Relaxed structures: Ti3Pt on amorphous HfSiO4

The learned potential PET-MAD made the oxide and the electrode by melting and quenching. DFT then relaxed the atoms toward forces of 0.1 eV/Å.

A periodic stack of oxide and electrode (Hf19O76Pt18Si19Ti53), relaxed in r2SCAN:
185
Lattice="10.5 0 0 0 10.5 0 0 0 25.5079" pbc="T T T"
O 5.168 3.577 0.129
O 7.197 5.151 0.069
Si 6.357 6.563 0.087
O 3.336 8.169 0.132
Si 3.564 3.888 0.236
Si 6.788 3.583 0.288
Si 2.772 9.685 0.296
O 3.122 5.458 0.407
O 7.267 7.803 0.526
O 10.392 6.07 0.766
O 6.443 0.056 0.907
Si 10.269 10.019 0.974
Si 3.622 6.852 1.097
O 1.393 9.696 1.21
O 3.695 0.142 1.269
O 5.21 6.564 1.259
O 7.487 3.025 1.619
O 3.166 3.118 1.618
O 9.397 8.901 1.697
O 0.16 3.35 1.781
O 10.304 0.862 1.896
Si 5.173 0.254 1.981
Hf 7.473 8.985 2.115
O 2.842 7.177 2.449
Hf 0.249 5.153 2.478
Hf 9.089 2.474 2.633
O 5.369 9.372 2.843
O 5.208 1.451 3.022
O 8.037 0.29 3.068
Hf 1.504 0.694 3.124
Si 3.123 3.499 3.184
O 2.121 4.755 3.339
O 9.23 4.358 3.623
O 2.777 2.077 3.943
O 4.532 3.814 3.953
O 0.502 6.639 4.004
O 7.286 8.159 3.958
O 4.886 6.897 4.223
O 1.723 9.719 4.244
O 0.124 1.624 4.311
Hf 2.68 6.8 4.407
O 8.029 2.312 4.463
Si 7.801 0.701 4.601
Hf 5.246 8.939 4.89
Hf 4.847 1.904 5.028
O 6.343 0.336 5.163
Hf 5.277 5.237 5.265
O 7.328 5.858 5.302
Si 7.663 7.442 5.363
Si 10.411 6.726 5.52
O 3.967 0.124 5.649
Hf 8.459 4.047 5.627
O 8.925 0.169 5.655
O 3.212 5.364 5.67
O 9.186 7.766 5.699
O 3.579 8.149 5.745
Si 10.156 1.244 5.838
O 6.318 3.472 5.843
O 9.99 5.306 6.095
O 1.208 7.492 6.187
Hf 2.224 9.578 6.346
O 6.629 8.221 6.38
O 9.566 2.557 6.602
O 0.85 0.606 6.702
Ti 3.548 5.01 7.553
Ti 4.394 0.217 7.743
Ti 4.831 7.593 7.748
Ti 6.123 3.49 7.855
Ti 1.68 7.03 8.053
Pt 3.635 2.563 8.23
Ti 7.183 9.402 8.204
Ti 8.676 2.402 8.454
Ti 1.574 1.135 8.601
Pt 6.346 1.135 9.054
Ti 1.513 4.266 9.177
Pt 5.965 5.754 9.23
Pt 2.739 9.206 9.238
Ti 0.035 8.763 9.42
Ti 8.488 4.789 9.62
Pt 9.083 0.285 9.773
Pt 0.153 6.278 9.994
Ti 3.321 6.539 9.976
Ti 7.831 7.531 9.974
Ti 5.218 8.572 10.037
Ti 4.413 3.978 10.279
Ti 4.382 0.89 10.814
Ti 10.11 2.738 10.772
Pt 2.215 2.517 10.927
Ti 1.317 0.054 11.085
Ti 6.993 2.735 11.123
Ti 6.956 10.132 11.243
Ti 6.377 5.673 11.881
Ti 1.404 7.856 11.883
Ti 1.596 4.979 12.043
Ti 9.54 9.181 11.999
Ti 9.207 6.387 12.134
Pt 3.808 6.165 12.414
Pt 8.9 1.165 12.508
Pt 8.848 4.003 12.641
Ti 4.442 8.839 12.7
Ti 4.285 3.363 12.761
Pt 7.167 8.091 12.867
Pt 3.13 0.859 13.055
Ti 5.89 0.677 13.519
Ti 1.267 2.684 13.537
Ti 1.116 9.823 13.848
Ti 6.702 3.513 14.099
Ti 10.161 7.684 14.397
Ti 2.502 7.438 14.471
Ti 8.577 10.105 14.453
Ti 10.358 4.995 14.568
Ti 5.25 6.334 14.554
Ti 2.891 4.732 14.78
Ti 7.861 6.131 14.84
Ti 9.216 2.341 14.867
Ti 3.604 9.801 15.187
Ti 3.812 2.275 15.306
Ti 6.167 8.747 15.336
Pt 1.053 0.856 15.865
Ti 6.781 1.179 15.967
Pt 5.534 4.43 16.246
Ti 1.108 3.365 16.357
Pt 1.436 6.039 16.534
Ti 1.232 8.807 16.557
Pt 8.324 8.844 16.654
Ti 8.022 3.778 16.786
Ti 3.84 7.207 16.817
Ti 9.383 0.707 17.138
Ti 9.52 6.753 17.201
Ti 6.575 6.453 17.294
Pt 4.472 9.643 17.433
Pt 5.005 1.919 17.608
Ti 2.605 1.172 17.827
Ti 3.428 4.104 17.78
Ti 6.816 10.167 18.249
O 8.673 3.743 18.71
O 10.206 7.702 18.773
Si 8.316 5.358 19.015
O 9.805 1.217 19.084
Hf 0.102 3.154 19.205
O 6.741 5.484 19.526
O 1.942 1.717 19.571
O 3.687 3.805 19.908
O 7.547 0.454 20.133
O 9.461 5.572 20.239
Si 10.054 7.145 20.265
Si 9.101 0.972 20.537
O 5.935 2.549 20.527
Si 2.683 2.716 20.617
Hf 5.568 4.496 20.762
O 1.02 7.081 20.938
Si 6.338 1.122 21.089
O 9.122 2.504 21.131
O 1.347 3.615 21.069
O 5.15 0.065 21.199
O 8.988 7.965 21.208
O 9.792 0 21.582
O 4.492 5.827 21.891
O 6.512 7.554 21.902
O 3.16 1.954 21.97
O 1.936 9.61 22.03
O 6.939 4.41 22.226
O 7.152 1.38 22.508
Hf 2.017 7.517 22.507
Si 7.985 7.933 22.495
Hf 3.699 10.483 22.572
Si 5.175 7.077 22.667
O 4.002 8.235 22.663
Hf 8.282 3.238 22.835
Hf 1.292 3.545 23.158
Hf 0.398 10.317 23.226
O 7.764 9.332 23.317
O 0.46 1.788 23.352
O 1.502 5.715 23.394
O 8.534 6.831 23.541
O 9.878 4.283 23.613
O 0.558 8.117 23.746
O 5.111 0.145 23.994
O 5.56 6.732 24.201
Hf 6.951 0.331 24.305
Hf 10.241 6.261 24.343
O 2.41 10.351 24.389
O 2.74 3.334 24.496
O 7.415 2.561 24.641
O 9.787 10.341 24.991

A periodic stack of oxide and electrode (Hf19O76Pt18Si19Ti53), relaxed in r2SCAN:
185
Lattice="10.5 0 0 0 10.5 0 0 0 25.9086" pbc="T T T"
Si 9.332 6.902 0.03
Si 1.845 7.481 0.027
Hf 5.813 3.594 0.218
O 4.029 0.143 0.293
O 6.052 1.527 0.289
O 8.866 8.471 0.297
O 8.858 0.876 0.43
O 5.313 7.213 0.458
O 4.126 4.781 0.808
O 1.91 8.864 0.919
O 6.285 9.532 0.938
Si 5.366 0.362 1.208
O 2.151 6.502 1.424
Hf 2.154 0.505 1.486
O 0.223 4.104 1.534
O 9.084 6.333 1.55
O 2.821 2.341 1.575
Hf 2.176 4.204 1.573
Si 5.732 8.153 1.668
Si 9.263 1.041 2.016
O 6.684 4.3 1.962
O 0.363 0.859 2.132
O 8.783 2.456 2.632
Hf 9.092 4.423 2.564
O 6.912 7.641 2.592
Hf 8.738 8.292 2.64
O 4.442 8.454 2.592
O 8.6 10.223 2.707
O 5.24 0.596 2.771
Hf 2.337 7.976 2.847
O 2.621 9.968 3.301
O 0.367 8.201 3.39
O 2.417 4.357 3.525
Si 6.124 4.545 3.48
O 5.07 5.796 3.497
O 5.49 3.225 4.112
O 10.097 5.192 4.12
O 7.451 5.011 4.317
Hf 4.607 9.958 4.292
O 2.965 6.992 4.466
Si 4.522 6.678 4.732
O 8.749 8.155 4.658
O 1.28 2.355 4.915
Si 10.311 8.348 4.947
Si 2.133 3.719 4.95
O 3.571 0.957 5.174
O 5.163 8.133 5.157
O 5.992 0.328 5.599
Si 10.474 5.559 5.632
O 0.402 9.65 5.708
Hf 5.104 2.191 5.778
Hf 1.724 0.721 5.933
O 0.398 7.133 5.863
O 3.438 3.593 5.974
O 1.281 4.671 6.03
O 5.052 5.896 6.111
Hf 7.211 5.381 6.412
O 6.544 3.517 6.709
O 9.235 5.292 6.656
Ti 5.115 7.731 7.294
Ti 6.222 10.273 7.486
Ti 4.732 4.491 7.666
Ti 0.952 8.918 7.675
Ti 2.253 3.646 7.773
Pt 3.459 9.544 8.081
Ti 7.058 2.592 8.448
Pt 1.375 1.303 8.471
Pt 4.64 1.857 8.525
Ti 9.39 5.453 8.735
Ti 7.604 8.081 8.858
Ti 9.163 0.144 9.124
Pt 6.727 5.678 9.146
Pt 1.351 5.478 9.335
Ti 10.116 2.878 9.366
Ti 2.6 7.802 9.682
Ti 10.231 7.847 9.724
Pt 4.093 5.674 9.77
Ti 5.264 8.069 10.026
Ti 6.569 10.478 10.259
Ti 3.74 0.375 10.392
Ti 1.136 10.005 10.358
Ti 2.371 3.093 10.561
Ti 5.267 3.156 10.692
Ti 7.943 4.227 10.85
Pt 7.881 1.786 11.215
Ti 0.124 4.837 11.389
Pt 9.121 9.505 11.5
Ti 8.629 6.73 11.811
Ti 10.35 1.752 11.883
Ti 2.924 5.618 12.026
Ti 0.855 7.561 12.041
Ti 5.788 5.777 12.075
Pt 6.692 8.432 12.145
Ti 3.546 8.613 12.175
Pt 2.158 0.82 12.463
Ti 5.463 0.424 12.637
Ti 3.868 2.576 12.976
Ti 6.534 3.196 13.32
Ti 1.551 3.824 13.528
Ti 9.177 3.859 13.472
Ti 0.359 9.658 13.643
Ti 8.37 0.651 13.713
Ti 0.142 6.153 14.091
Ti 5.453 8.023 14.225
Ti 4.379 4.945 14.259
Ti 8.495 8.173 14.36
Ti 2.543 7.474 14.475
Ti 3.254 10.291 14.485
Ti 0.269 1.65 14.691
Ti 7.147 5.699 14.666
Ti 5.388 1.448 15.183
Pt 2.845 2.728 15.706
Ti 7.98 2.669 15.759
Pt 7.114 10.14 15.811
Pt 0.027 3.897 15.993
Pt 0.407 7.992 15.999
Ti 2.201 5.231 16.264
Ti 9.52 10.307 16.267
Pt 1.597 0.012 16.428
Pt 4.491 6.473 16.36
Pt 4.638 9.294 16.437
Ti 5.213 3.768 16.546
Ti 9.361 6.059 16.542
Ti 6.857 7.65 16.74
Ti 2.591 8.262 17.422
Ti 3.878 0.876 17.466
Pt 7.178 5.1 17.451
Ti 1.124 2.255 17.619
Ti 6.701 1.44 17.735
Ti 8.945 3.201 18.034
O 2.033 2.571 19.348
O 2.656 8.483 19.309
O 4.17 1.046 19.536
O 4.466 3.779 19.526
Hf 6.342 4.32 19.734
Si 3.561 2.54 19.913
O 7.191 2.519 19.854
O 1.406 6.397 20.489
O 4.061 6.585 20.547
Si 2.665 7.434 20.488
Hf 0.856 2.057 21.047
Hf 3.94 0.044 21.437
O 6.379 5.655 21.432
O 1.668 0.196 21.493
O 3.255 2.283 21.515
O 5.32 9.135 21.533
O 9.53 1.837 21.58
O 7.707 10.206 21.565
Hf 7.603 1.642 21.708
O 1.25 3.992 21.746
Si 0.897 5.573 21.793
Si 4.84 6.051 21.86
O 2.597 8.262 21.944
O 9.845 5.867 22.075
O 5.509 1.181 22.267
O 4.214 4.645 22.305
Si 6.74 9.158 22.334
O 7.477 7.754 22.551
O 7.936 3.772 22.921
Hf 8.07 5.902 22.868
O 1.911 6.014 23.027
O 4.479 7.065 23.095
Hf 3.019 3.493 23.233
O 1.395 1.944 23.254
O 3.511 0.033 23.446
Si 2.857 7.335 23.374
Hf 1.39 10.273 23.491
O 7.727 1.477 23.91
O 6.548 9.71 23.934
O 9.975 9.944 23.858
Hf 5.142 0.822 24.277
Si 8.347 2.96 24.292
O 2.017 8.424 24.334
O 4.487 2.713 24.421
O 9.915 2.879 24.622
O 8.519 6.212 24.746
Si 0.913 2.387 24.784
O 5.592 5.18 24.789
Hf 8.409 10.093 24.982
O 1.916 3.632 25.071
O 3.136 6.626 25.083
O 1.296 0.927 25.422
O 0.39 6.894 25.529
O 7.669 3.628 25.558
Si 4.551 5.995 25.693

A periodic stack of oxide and electrode (Hf19O76Pt18Si19Ti53), relaxed in r2SCAN:
185
Lattice="10.5 0 0 0 10.5 0 0 0 25.4913" pbc="T T T"
O 9.563 3.548 0.229
O 4.212 9.774 0.175
Si 9.061 8.813 0.32
O 2.122 3.123 0.669
O 8.78 10.395 0.663
O 1.717 0.287 0.814
Hf 7.86 4.125 0.972
O 4.586 1.666 1.125
O 5.845 7.311 1.34
O 2.784 7.869 1.308
Hf 0.39 4.321 1.422
O 9.082 7.883 1.636
O 7.389 2.107 1.652
Si 7.893 0.547 1.841
O 5.96 4.418 1.95
Hf 4.933 9.054 2.022
O 6.526 10.164 1.999
Hf 2.311 1.659 2.097
O 9.046 4.975 2.296
O 0.888 6.213 2.526
Si 2.303 7.016 2.609
O 0.613 2.714 2.7
Hf 5.54 2.542 2.841
O 3.489 10.284 2.975
O 8.839 0.478 3.19
O 3.501 6.093 3.198
Hf 9.402 6.827 3.248
Hf 5.594 5.934 3.324
O 3.614 2.602 3.518
O 2.071 8.232 3.741
O 1.289 0.584 3.772
O 5.112 8.091 3.778
O 7.429 6.694 3.895
Si 2.309 9.861 4.033
O 6.192 1.391 4.241
O 9.658 8.572 4.204
O 6.149 4.035 4.333
Si 8.933 9.961 4.469
Hf 0.023 2.117 4.686
O 8.732 3.01 4.82
O 1.421 3.644 4.925
O 7.427 9.683 5.022
O 10.005 5.782 5.051
Si 7.319 3.566 5.388
O 5.222 6.332 5.491
Hf 3.68 7.816 5.48
O 9.734 0.352 5.577
Hf 3.185 2.852 5.635
Hf 6.72 7.828 5.587
O 2.657 9.678 5.595
Hf 6.085 0.545 6.081
O 4.148 1.192 6.132
O 7.648 4.952 6.212
O 2.087 6.872 6.238
O 5.19 9.116 6.181
Hf 1.246 5.087 6.326
Si 8.997 5.828 6.319
O 6.633 2.602 6.508
O 8.493 7.346 6.573
O 3.466 4.522 6.678
Ti 2.96 0.248 7.403
O 9.998 5.282 7.455
Ti 5.12 5.781 7.561
Ti 9.887 10.443 7.59
Pt 1.299 2.133 7.701
Ti 5.092 8.466 8.138
Ti 2.451 7.296 8.171
Ti 8.074 7.958 8.423
Ti 6.723 2.442 8.471
Pt 7.496 10.422 8.535
Ti 2.844 4.259 8.641
Pt 0.517 8.707 9.055
Ti 0.336 5.385 9.233
Pt 4.928 0.636 9.277
Ti 9.32 1.958 9.275
Pt 6.592 6.384 9.774
Ti 0.934 0.578 9.945
Ti 3.235 9.302 10.005
Ti 5.165 3.968 10.14
Ti 4.156 6.638 10.205
Pt 0.724 3.235 10.431
Ti 3.229 2.029 10.498
Ti 8.116 4.208 10.537
Pt 9.295 6.934 10.467
Ti 6.194 9.021 10.582
Ti 9.154 9.774 10.81
Ti 6.774 1.661 11.136
Ti 1.301 7.276 11.123
Ti 2.528 4.686 11.677
Ti 9.455 2.038 11.971
Pt 5.68 5.337 12.302
Pt 3.301 8.162 12.346
Ti 4.415 0.36 12.513
Ti 10.321 4.929 12.485
Ti 7.794 6.748 12.491
Ti 1.275 9.893 12.495
Pt 7.416 10.007 12.723
Ti 4.528 3.083 12.78
Ti 1.797 1.924 12.9
Pt 9.847 8.134 13.032
Ti 7.68 3.994 13.341
Ti 5.585 8.315 13.407
Ti 3.849 6.102 13.769
Ti 6.744 1.703 14.018
Ti 9.559 0.299 14.132
Ti 1.249 6.936 14.234
Ti 1.974 3.935 14.48
Pt 9.868 2.918 14.588
Ti 3.016 9.499 14.674
Ti 9.178 5.868 14.886
Pt 3.786 1.637 15.014
Ti 6.585 6.027 15.071
Ti 7.942 8.494 15.093
Ti 5.179 3.78 15.272
Ti 5.676 10.291 15.289
Pt 0.559 9.248 15.5
Ti 1.206 1.288 15.809
Ti 4.822 7.851 16.053
Pt 8.047 1.09 16.233
Pt 3.302 5.649 16.234
Ti 8.104 3.76 16.341
Ti 0.848 4.881 16.623
Pt 10.058 7.096 16.987
Ti 2.138 7.768 17.07
Ti 3.596 0.005 17.213
Ti 5.788 1.986 17.264
Ti 3.062 2.958 17.339
Ti 9.226 9.672 17.298
Ti 7.299 7.257 17.444
Ti 5.212 4.814 17.688
Ti 6.424 9.768 17.865
O 1.274 4.023 18.285
O 8.634 4.303 18.478
Pt 4.649 8.232 18.493
Si 9.251 5.915 18.791
O 6.2 3.368 18.992
O 6.211 0.853 19.234
O 8.312 9.829 19.167
O 3.49 3.642 19.285
O 7.786 6.637 19.297
Si 7.735 3.475 19.579
Si 2.038 4.365 19.66
Si 7.682 0.625 19.949
O 8.432 2.039 19.93
Hf 4.587 2.038 20.011
O 2.435 5.87 20.101
O 10.045 5.745 20.212
Hf 7.298 8.219 20.557
O 2.163 8.411 20.736
O 1.212 3.675 20.87
O 7.635 4.28 20.94
O 4.167 0.312 21.293
Si 2.321 6.923 21.326
O 9.087 7.885 21.385
O 7.438 10.36 21.378
Si 9.911 6.508 21.653
Hf 2.402 10.104 21.721
O 5.913 2.066 21.785
O 3.468 2.99 21.78
O 1.366 1.269 21.892
O 6.474 6.406 21.861
Si 1.825 2.797 22.069
O 5.681 8.675 22.053
O 0.955 6.622 22.197
O 3.731 6.78 22.212
Si 7.461 5.097 22.297
Hf 5.815 0.235 22.575
Si 5.232 7.223 22.648
O 8.941 5.642 22.671
Hf 4.857 3.237 23.218
O 6.589 4.25 23.343
O 1.512 3.369 23.535
O 2.534 9.396 23.488
O 4.195 1.476 23.968
O 5.475 7.128 24.228
O 3.758 4.361 24.394
O 6.277 0.454 24.534
Si 2.224 4.094 24.819
O 7.721 8.281 24.999
O 0.023 8.722 25.114
Si 4.846 0.731 25.3
O 1.359 5.311 25.404
O 7.422 5.718 25.42
Si 6.646 7.109 25.394
Hf 1.953 9.142 25.374
